Relaxed point defects in Ta2Ni2Mg2O9 (P3c1)

Each is one defect in a periodic cell, named by the atoms that it adds and removes. Nearby atoms may have rearranged, and its site needn't be the most stable one. Unless it was free, the lattice is the bulk crystal's, which may come from another functional.

One O vacancy (Mg16Ni16O71Ta16), relaxed in r2SCAN+U:
119
Lattice="-10.263 0 0 5.1315 -8.888 0 -15.3945 8.888 14.0491" pbc="T T T"
Ni -5.118 -5.923 0.175
Ni 0.014 -5.92 0.156
Ni -7.681 -1.486 0.163
Ni -2.558 -1.483 0.185
O -1.775 -5.963 1.139
O -4.165 -7.465 1.214
O 0.94 -7.449 1.189
O -6.92 -5.98 1.186
O -4.266 -4.343 1.188
O 0.867 -4.336 1.18
O -6.735 -3.015 1.178
O -1.603 -3.011 1.197
O -9.445 -1.524 1.23
O -4.361 -1.529 1.19
O -6.856 0.086 1.193
O -1.738 0.115 1.218
Ta -2.542 -4.48 2.003
Ta -7.683 -4.44 2.008
Ta -10.264 -0.002 2.015
Ta -5.143 0.007 2.012
Ni -10.251 -2.969 2.61
Ni -5.111 -2.964 2.609
Ni -12.835 1.487 2.611
Ni -7.795 1.357 2.697
O -8.435 -5.728 3.517
O -3.288 -5.734 3.513
O -6.204 -4.441 3.513
O -1.068 -4.444 3.511
O -8.428 -3.155 3.514
O -3.3 -3.161 3.521
O -10.972 -1.284 3.513
O -5.867 -1.297 3.518
O -3.65 0.009 3.519
O -11.002 1.293 3.521
O -5.904 1.263 3.526
Mg -5.111 -5.912 4.328
Mg -0.006 -5.936 4.329
Mg -7.686 -1.481 4.339
Mg -2.557 -1.482 4.322
Ta -7.689 -4.448 5.017
Ta -2.558 -4.434 5.012
Ta -10.278 0.033 5.01
Ta -5.118 -0.003 5.02
O -9.397 -4.558 5.837
O -4.264 -4.563 5.839
O -12.061 -2.894 5.831
O -6.94 -2.904 5.836
O -9.271 -1.386 5.779
O -4.166 -1.426 5.84
O -11.994 -0.118 5.807
O -6.837 -0.122 5.83
O -14.64 1.544 5.836
O -9.475 1.548 5.807
O -11.854 3.021 5.835
O -6.725 3.033 5.835
Mg -5.124 -2.964 6.815
Mg -10.246 -2.948 6.798
Mg -12.826 1.487 6.816
Mg -7.678 1.488 6.808
Ni -12.822 -1.482 7.184
Ni -7.682 -1.472 7.181
Ni -15.386 2.972 7.188
Ni -10.248 2.969 7.188
O -13.765 -3.008 8.208
O -8.632 -3.002 8.197
O -11.012 -1.527 8.19
O -5.889 -1.534 8.208
O -13.667 0.106 8.206
O -8.538 0.108 8.201
O -16.328 1.436 8.206
O -11.195 1.434 8.197
O -13.585 2.912 8.207
O -8.453 2.911 8.207
O -11.103 4.548 8.209
O -16.233 4.557 8.206
Ta -15.382 0.002 9.034
Ta -10.249 0.004 9.033
Ta -17.946 4.449 9.033
Ta -12.82 4.452 9.031
Ni -17.948 1.485 9.631
Ni -12.816 1.484 9.634
Ni -20.513 5.927 9.634
Ni -15.384 5.93 9.628
O -14.642 -1.285 10.538
O -9.513 -1.285 10.538
O -16.866 0.006 10.537
O -11.734 0.005 10.54
O -14.635 1.285 10.539
O -9.506 1.287 10.539
O -17.209 3.159 10.537
O -12.077 3.16 10.537
O -19.431 4.451 10.541
O -14.3 4.453 10.534
O -17.203 5.732 10.537
O -12.072 5.73 10.537
Mg -12.816 -1.481 11.367
Mg -7.685 -1.478 11.358
Mg -15.382 2.966 11.355
Mg -10.251 2.966 11.362
Ta -15.381 0.001 12.044
Ta -10.248 0.003 12.047
Ta -17.948 4.441 12.045
Ta -12.815 4.446 12.042
O -16.231 4.329 12.847
O -18.803 -0.118 12.866
O -13.672 -0.122 12.866
O -16.133 1.54 12.861
O -10.998 1.541 12.873
O -18.909 3.023 12.865
O -13.773 3.023 12.857
O -21.369 4.323 12.861
O -18.692 5.986 12.865
O -13.569 5.987 12.862
O -21.473 7.466 12.858
O -16.336 7.476 12.88
Mg -12.821 1.481 13.845
Mg -20.509 5.926 13.842
Mg -15.386 5.923 13.846
Mg -17.943 1.482 13.868
